Relaxed structures: In0.5Ga0.5P0.9375Sb0.0625/GaAs on GaAs(001)

Each layer is strained to the substrate's lattice, and an alloy is one quasirandom cell.

Bulk In0.5Ga0.5P0.9375Sb0.0625, strained in its (001) plane (8 Ga, 8 In, 15 P and 1 Sb atoms), relaxed in r2SCAN+rVV10:
32
Lattice="7.9917 0 0 0 7.9917 0 0 0 11.4907" pbc="T T T"
Ga 3.956 4.023 0.652
In 3.962 7.955 0.659
In 0.048 0.083 0.795
In 0.036 3.925 0.784
P 5.855 3.981 2.066
P 5.967 0.024 2.193
P 2.136 4.088 2.186
P 2.041 7.895 2.315
In 5.96 5.958 3.645
In 2.05 2.034 3.674
In 5.931 2.044 3.677
Ga 2.044 5.951 3.66
P 0.108 5.884 5.027
P 7.988 2.105 5.144
P 3.895 5.99 5.144
P 3.988 1.997 5.253
Ga 0.039 4.032 6.498
Ga 3.963 4.005 6.486
In 0.033 7.954 6.514
Ga 3.954 7.981 6.494
P 5.974 4.073 7.752
P 2.023 3.98 7.865
P 5.86 7.907 7.858
P 2.125 0.022 7.971
Ga 2.15 5.962 9.18
Ga 5.817 5.951 9.155
Ga 2.043 2.037 9.295
In 5.967 2.029 9.288
Sb 7.973 6.004 10.545
P 0.117 2.001 10.659
P 3.989 5.885 10.65
P 3.892 2.1 10.767

A superlattice of the two layers (24 As, 34 Ga, 14 In, 23 P and 1 Sb atoms), relaxed in r2SCAN:
96
Lattice="7.9917 0 0 0 7.9917 0 0 0 34.1899" pbc="T T T"
In 0.02 4.021 0.742
Ga 3.974 4.021 0.719
In 0.027 7.966 0.752
In 3.975 7.972 0.759
P 5.881 4.006 2.096
P 2.108 4.091 2.183
P 6.002 7.989 2.234
P 1.996 7.884 2.321
In 2.012 2.032 3.666
In 5.967 2.044 3.675
Ga 2.04 5.947 3.668
In 5.958 5.954 3.696
P 0.116 5.879 5.049
P 3.986 1.995 5.212
P 7.99 2.104 5.173
P 3.882 5.988 5.156
Ga 3.951 -0.001 6.482
Ga 0.041 4.031 6.511
Ga 3.959 3.991 6.471
In 0.035 7.949 6.526
P 5.966 4.068 7.742
P 2.03 3.974 7.858
P 5.853 7.908 7.851
P 2.133 0.024 7.968
Ga 5.81 5.948 9.138
Ga 2.158 5.957 9.163
Ga 2.047 2.039 9.284
In 5.964 2.031 9.279
Sb 7.974 6.002 10.515
P 0.12 2.003 10.637
P 3.989 5.877 10.636
P 3.891 2.109 10.756
Ga 3.955 4.026 12.143
In 3.962 7.955 12.11
In 0.042 3.927 12.246
In 0.056 0.083 12.252
P 5.869 3.977 13.537
P 5.966 0.029 13.628
P 2.124 4.095 13.672
P 2.049 7.894 13.764
In 2.055 2.021 15.131
In 5.935 2.028 15.131
Ga 2.03 5.973 15.131
In 5.981 5.974 15.079
P 0.093 5.973 16.514
P 0.001 2.016 16.597
P 3.919 5.988 16.566
P 3.995 2.005 16.71
Ga 0.019 7.975 17.847
Ga 0.022 4.013 17.882
Ga 3.981 4.03 17.93
Ga 3.98 7.959 17.915
As 1.988 4.005 19.328
As 6.008 4.023 19.29
As 1.983 7.984 19.31
As 6.012 7.965 19.274
Ga 1.994 1.995 20.709
Ga 6.001 1.995 20.667
Ga 1.987 5.998 20.726
Ga 6.004 5.997 20.716
As 4.006 1.996 22.095
As 7.983 1.997 22.105
As 3.998 5.996 22.112
As 7.989 5.996 22.131
Ga 3.999 0.004 23.514
Ga 7.988 0.006 23.522
Ga 3.999 3.993 23.513
Ga 7.988 3.991 23.52
As 1.999 0.003 24.92
As 5.992 0.002 24.924
As 1.997 3.993 24.923
As 5.994 3.995 24.927
Ga 1.996 1.996 26.33
Ga 5.995 1.996 26.33
Ga 1.994 5.996 26.33
Ga 5.996 5.996 26.33
As 3.996 1.997 27.727
As 7.99 1.988 27.741
As 3.997 5.996 27.731
As 7.989 6.002 27.747
Ga 3.997 0.004 29.135
Ga 3.998 3.993 29.128
Ga 7.988 3.991 29.136
Ga 7.987 0.004 29.175
As 2.001 3.992 30.526
As 5.988 3.986 30.541
As 2.019 0.005 30.559
As 5.968 0.012 30.574
Ga 2.016 5.98 31.939
Ga 5.97 5.98 31.947
Ga 2.014 2.014 31.957
Ga 5.969 2.015 31.994
As 0.016 1.995 33.332
As 0.001 5.996 33.282
As 3.97 2.081 33.421
As 3.989 5.914 33.376
